Relaxed structures from a DFT study of CH2CNCH2 adsorbed on Al-terminated θ-CuAl2(001)

They can include metastable forms and reference structures, such as a clean host or a free molecule. Learned potentials proposed many of the starting structures, and made any amorphous part.

A slab (Al64C3Cu24H4N), relaxed in rev-vdW-DF2 with the first 48 atoms held:
96
Lattice="12.0884 0 0 0 12.0884 0 0 0 25" pbc="T T F"
Al 3.979 0.957 6
Al 10.023 0.957 6
Al 0.957 2.065 6
Al 7.001 2.065 6
Al 5.088 3.979 6
Al 11.132 3.979 6
Al 2.065 5.088 6
Al 8.11 5.088 6
Al 3.979 7.001 6
Al 10.023 7.001 6
Al 0.957 8.11 6
Al 7.001 8.11 6
Al 5.088 10.023 6
Al 11.132 10.023 6
Al 2.065 11.132 6
Al 8.11 11.132 6
Cu 0 0 7.218
Cu 6.044 0 7.218
Cu 3.022 3.022 7.218
Cu 9.066 3.022 7.218
Cu 0 6.044 7.218
Cu 6.044 6.044 7.218
Cu 3.022 9.066 7.218
Cu 9.066 9.066 7.218
Al 2.065 0.957 8.435
Al 8.11 0.957 8.435
Al 5.088 2.065 8.435
Al 11.132 2.065 8.435
Al 0.957 3.979 8.435
Al 7.001 3.979 8.435
Al 3.979 5.088 8.435
Al 10.023 5.088 8.435
Al 2.065 7.001 8.435
Al 8.11 7.001 8.435
Al 5.088 8.11 8.435
Al 11.132 8.11 8.435
Al 0.957 10.023 8.435
Al 7.001 10.023 8.435
Al 3.979 11.132 8.435
Al 10.023 11.132 8.435
Cu 0 0 9.653
Cu 6.044 0 9.653
Cu 3.022 3.022 9.653
Cu 9.066 3.022 9.653
Cu 0 6.044 9.653
Cu 6.044 6.044 9.653
Cu 3.022 9.066 9.653
Cu 9.066 9.066 9.653
Al 9.99 6.971 10.734
Al 10.05 0.924 10.801
Al 3.978 0.961 10.799
Al 0.945 2.058 10.815
Al 7.002 2.078 10.849
Al 11.149 3.951 10.803
Al 2.054 5.122 10.79
Al 8.085 5.068 10.822
Al 3.95 7.019 10.787
Al 6.984 8.116 10.801
Al 5.11 10.006 10.779
Al 2.063 11.129 10.799
Al 8.156 11.127 10.798
Al 5.086 3.988 10.87
Al 0.945 8.121 10.877
Al 11.128 10.006 10.927
Cu 6.135 0.033 12.11
Cu 9.061 2.962 12.129
Cu 3.038 3.128 12.143
Cu 12.075 6.05 12.121
Cu 9.063 9.043 12.104
Cu 3.007 9.11 12.107
Cu 5.965 6.041 12.151
Cu 0.048 12.003 12.189
Al 8.382 0.708 13.055
Al 2.18 1.059 13.087
Al 11.135 2.014 13.142
Al 5.121 2.102 13.124
Al 0.883 3.917 13.091
Al 6.974 3.948 13.142
Al 9.963 5.02 13.086
Al 3.63 5.456 13.072
Al 8.058 6.932 13.079
Al 5.08 8.156 13.117
Al 6.98 9.998 13.096
Al 4.117 11.212 13.055
Al 10.713 7.67 13.286
Al 1.726 7.336 13.467
Al 1.563 10.569 13.524
Al 10.227 10.909 13.498
N 11.474 8.644 14.718
C 0.723 8.596 14.791
C 10.678 9.782 15.184
C 1.467 9.681 15.393
H 9.705 9.409 15.544
H 2.514 9.449 15.621
H 11.159 10.337 16
H 0.993 10.305 16.16

A slab (Al64C3Cu24H4N), relaxed in rev-vdW-DF2 with the first 48 atoms held:
96
Lattice="12.0884 0 0 0 12.0884 0 0 0 25" pbc="T T F"
Al 3.979 0.957 6
Al 10.023 0.957 6
Al 0.957 2.065 6
Al 7.001 2.065 6
Al 5.088 3.979 6
Al 11.132 3.979 6
Al 2.065 5.088 6
Al 8.11 5.088 6
Al 3.979 7.001 6
Al 10.023 7.001 6
Al 0.957 8.11 6
Al 7.001 8.11 6
Al 5.088 10.023 6
Al 11.132 10.023 6
Al 2.065 11.132 6
Al 8.11 11.132 6
Cu 0 0 7.218
Cu 6.044 0 7.218
Cu 3.022 3.022 7.218
Cu 9.066 3.022 7.218
Cu 0 6.044 7.218
Cu 6.044 6.044 7.218
Cu 3.022 9.066 7.218
Cu 9.066 9.066 7.218
Al 2.065 0.957 8.435
Al 8.11 0.957 8.435
Al 5.088 2.065 8.435
Al 11.132 2.065 8.435
Al 0.957 3.979 8.435
Al 7.001 3.979 8.435
Al 3.979 5.088 8.435
Al 10.023 5.088 8.435
Al 2.065 7.001 8.435
Al 8.11 7.001 8.435
Al 5.088 8.11 8.435
Al 11.132 8.11 8.435
Al 0.957 10.023 8.435
Al 7.001 10.023 8.435
Al 3.979 11.132 8.435
Al 10.023 11.132 8.435
Cu 0 0 9.653
Cu 6.044 0 9.653
Cu 3.022 3.022 9.653
Cu 9.066 3.022 9.653
Cu 0 6.044 9.653
Cu 6.044 6.044 9.653
Cu 3.022 9.066 9.653
Cu 9.066 9.066 9.653
Al 9.973 6.951 10.738
Al 2.116 11.182 10.737
Al 10.021 0.936 10.803
Al 4.002 0.98 10.832
Al 0.945 2.078 10.824
Al 11.142 3.964 10.822
Al 2.067 5.107 10.802
Al 8.086 5.064 10.832
Al 3.96 6.999 10.803
Al 6.989 8.121 10.825
Al 5.103 10.012 10.822
Al 8.13 11.133 10.803
Al 7.005 2.061 10.856
Al 5.083 3.983 10.857
Al 0.97 8.097 10.894
Al 11.122 10.033 10.891
Cu 6.077 0.004 12.138
Cu 9.063 2.99 12.138
Cu 3.024 3.057 12.142
Cu 0.016 6.042 12.116
Cu 6.009 6.043 12.141
Cu 3.025 9.05 12.115
Cu 9.072 9.083 12.122
Cu 12.072 12.084 12.121
Al 11.067 8.036 13.008
Al 1.034 10.092 13.01
Al 8.319 0.748 13.069
Al 2.099 0.934 13.096
Al 5.12 2.098 13.132
Al 11.158 2.077 13.123
Al 6.971 3.949 13.134
Al 0.921 3.959 13.12
Al 9.995 5.106 13.1
Al 3.761 5.306 13.07
Al 8.133 6.967 13.098
Al 5.109 8.146 13.12
Al 6.99 9.998 13.124
Al 3.961 11.159 13.098
Al 1.918 7.15 13.514
Al 10.164 10.992 13.519
N 12.073 9.084 14.316
C 0.91 8.159 14.972
C 11.144 10.011 15.046
H 10.457 9.431 15.689
H 11.719 10.694 15.696
C 0.999 8.071 16.308
H 1.698 7.371 16.768
H 0.392 8.681 16.984

A slab (Al64C3Cu24H4N), relaxed in rev-vdW-DF2 with the first 48 atoms held:
96
Lattice="12.0884 0 0 0 12.0884 0 0 0 25" pbc="T T F"
Al 3.979 0.957 6
Al 10.023 0.957 6
Al 0.957 2.065 6
Al 7.001 2.065 6
Al 5.088 3.979 6
Al 11.132 3.979 6
Al 2.065 5.088 6
Al 8.11 5.088 6
Al 3.979 7.001 6
Al 10.023 7.001 6
Al 0.957 8.11 6
Al 7.001 8.11 6
Al 5.088 10.023 6
Al 11.132 10.023 6
Al 2.065 11.132 6
Al 8.11 11.132 6
Cu 0 0 7.218
Cu 6.044 0 7.218
Cu 3.022 3.022 7.218
Cu 9.066 3.022 7.218
Cu 0 6.044 7.218
Cu 6.044 6.044 7.218
Cu 3.022 9.066 7.218
Cu 9.066 9.066 7.218
Al 2.065 0.957 8.435
Al 8.11 0.957 8.435
Al 5.088 2.065 8.435
Al 11.132 2.065 8.435
Al 0.957 3.979 8.435
Al 7.001 3.979 8.435
Al 3.979 5.088 8.435
Al 10.023 5.088 8.435
Al 2.065 7.001 8.435
Al 8.11 7.001 8.435
Al 5.088 8.11 8.435
Al 11.132 8.11 8.435
Al 0.957 10.023 8.435
Al 7.001 10.023 8.435
Al 3.979 11.132 8.435
Al 10.023 11.132 8.435
Cu 0 0 9.653
Cu 6.044 0 9.653
Cu 3.022 3.022 9.653
Cu 9.066 3.022 9.653
Cu 0 6.044 9.653
Cu 6.044 6.044 9.653
Cu 3.022 9.066 9.653
Cu 9.066 9.066 9.653
Al 3.957 0.94 10.775
Al 0.906 2.055 10.786
Al 6.997 2.067 10.807
Al 11.099 3.941 10.793
Al 5.08 3.99 10.795
Al 2.064 5.102 10.849
Al 8.115 5.078 10.813
Al 10.002 6.97 10.792
Al 0.97 8.098 10.81
Al 7.016 8.15 10.788
Al 5.123 10.048 10.786
Al 11.146 10.009 10.765
Al 2.081 11.138 10.794
Al 10.029 0.945 10.912
Al 3.976 7.011 10.867
Al 8.128 11.148 10.855
Cu 6.076 0.06 12.117
Cu 2.902 3.059 12.112
Cu 0.01 5.952 12.128
Cu 6.017 6.169 12.14
Cu 3.122 9.061 12.146
Cu 9.097 9.07 12.122
Cu 12.085 12.046 12.112
Cu 8.995 2.939 12.191
Al 2.075 0.929 13.095
Al 4.916 2.163 13.051
Al 0.631 3.671 13.055
Al 6.863 4.122 13.094
Al 10.005 5.043 13.133
Al 3.935 5.129 13.122
Al 8.173 6.948 13.091
Al 2.086 6.977 13.141
Al 11.205 7.981 13.088
Al 5.459 8.505 13.078
Al 1.057 9.932 13.079
Al 3.989 11.189 13.112
Al 7.399 10.391 13.439
Al 10.565 10.556 13.392
Al 10.853 1.774 13.49
Al 7.445 1.588 13.587
N 8.324 11.538 14.787
C 9.652 11.659 14.763
C 7.52 0.551 15.322
C 10.376 0.725 15.268
H 6.508 0.195 15.565
H 11.405 0.475 15.567
H 9.896 1.375 16.01
H 7.968 1.021 16.207

A slab (Al64C3Cu24H4N), relaxed in rev-vdW-DF2 with the first 48 atoms held:
96
Lattice="12.0884 0 0 0 12.0884 0 0 0 25" pbc="T T F"
Al 3.979 0.957 6
Al 10.023 0.957 6
Al 0.957 2.065 6
Al 7.001 2.065 6
Al 5.088 3.979 6
Al 11.132 3.979 6
Al 2.065 5.088 6
Al 8.11 5.088 6
Al 3.979 7.001 6
Al 10.023 7.001 6
Al 0.957 8.11 6
Al 7.001 8.11 6
Al 5.088 10.023 6
Al 11.132 10.023 6
Al 2.065 11.132 6
Al 8.11 11.132 6
Cu 0 0 7.218
Cu 6.044 0 7.218
Cu 3.022 3.022 7.218
Cu 9.066 3.022 7.218
Cu 0 6.044 7.218
Cu 6.044 6.044 7.218
Cu 3.022 9.066 7.218
Cu 9.066 9.066 7.218
Al 2.065 0.957 8.435
Al 8.11 0.957 8.435
Al 5.088 2.065 8.435
Al 11.132 2.065 8.435
Al 0.957 3.979 8.435
Al 7.001 3.979 8.435
Al 3.979 5.088 8.435
Al 10.023 5.088 8.435
Al 2.065 7.001 8.435
Al 8.11 7.001 8.435
Al 5.088 8.11 8.435
Al 11.132 8.11 8.435
Al 0.957 10.023 8.435
Al 7.001 10.023 8.435
Al 3.979 11.132 8.435
Al 10.023 11.132 8.435
Cu 0 0 9.653
Cu 6.044 0 9.653
Cu 3.022 3.022 9.653
Cu 9.066 3.022 9.653
Cu 0 6.044 9.653
Cu 6.044 6.044 9.653
Cu 3.022 9.066 9.653
Cu 9.066 9.066 9.653
Al 10.019 0.934 10.812
Al 0.98 2.046 10.813
Al 6.979 2.054 10.826
Al 5.093 3.945 10.813
Al 11.151 3.958 10.816
Al 2.082 5.1 10.794
Al 8.12 5.09 10.841
Al 3.966 6.987 10.798
Al 10.022 6.999 10.846
Al 0.957 8.142 10.827
Al 6.994 8.117 10.818
Al 5.084 10.025 10.782
Al 11.16 10.03 10.816
Al 8.117 11.146 10.814
Al 3.963 0.946 10.904
Al 2.083 11.137 10.91
Cu 0.048 0.023 12.142
Cu 3.002 3.012 12.104
Cu 9.047 3.016 12.127
Cu 6.056 6.026 12.117
Cu 12.078 6.063 12.12
Cu 3.041 9.069 12.104
Cu 9.081 9.059 12.118
Cu 6.002 12.068 12.151
Al 8.155 0.895 13.099
Al 11.097 2.109 13.107
Al 6.867 3.846 13.06
Al 0.932 4.032 13.098
Al 3.964 5.099 13.096
Al 9.992 5.11 13.116
Al 2.099 6.964 13.093
Al 8.149 6.963 13.113
Al 5.119 8.069 13.098
Al 11.262 8.255 13.065
Al 7.03 9.974 13.104
Al 10.04 11.127 13.127
Al 5.013 1.992 13.296
Al 1.026 10.111 13.326
Al 4.361 10.727 13.422
Al 1.63 1.4 13.5
C 3.045 0.67 14.796
N 3.199 11.413 14.805
C 1.989 10.613 15.039
C 4.164 1.494 15.137
H 3.891 2.514 15.438
H 2.306 9.658 15.49
H 4.915 1.035 15.794
H 1.348 11.126 15.772
